Relaxed structures: P63/mmc Nd(0001) on P63/mmc GaSe(0001)

1 cell of Nd(0001) on 1 of GaSe(0001), with [2-1-10] along [11-20]; the film is strained by +1.8% and +1.8% in the plane and −2.3% along its normal. The learned potential PET-MAD placed the film on the substrate, for up to three pairs of terminations. DFT then relaxed up to 6 Å on each side of the interface, with the rest of the substrate held and the rest of the film rigid, and the same atoms of each slab alone.

The interface (Ga6Nd4Se6), relaxed in r2SCAN+rVV10:
16
Lattice="3.7575 0 0 -1.8787 3.2541 0 0 0 46.08" pbc="T T F"
Se -0.001 2.173 7.101
Ga 1.877 1.087 8.265
Ga 1.88 1.085 10.705
Se 0 2.169 11.867
Se 1.879 1.085 15.126
Ga 0 2.169 16.286
Ga 0 2.169 18.719
Se 1.879 1.085 19.878
Se 0 2.169 23.138
Ga 1.875 1.092 24.298
Ga 2.088 0.827 26.71
Se 0.192 1.929 28.081
Nd 2.056 0.868 30.246
Nd -0.8 2.507 33.209
Nd 0.993 1.481 36.201
Nd 2.865 0.402 38.962

The strained slab of P63/mmc Nd(0001) alone (Nd4), relaxed in r2SCAN+rVV10:
4
Lattice="3.7575 0 0 -1.8787 3.2541 0 0 0 22.4" pbc="T T F"
Nd 0.975 2.071 6.876
Nd -0.939 3.176 9.687
Nd 0.952 2.075 12.751
Nd 2.824 0.995 15.511
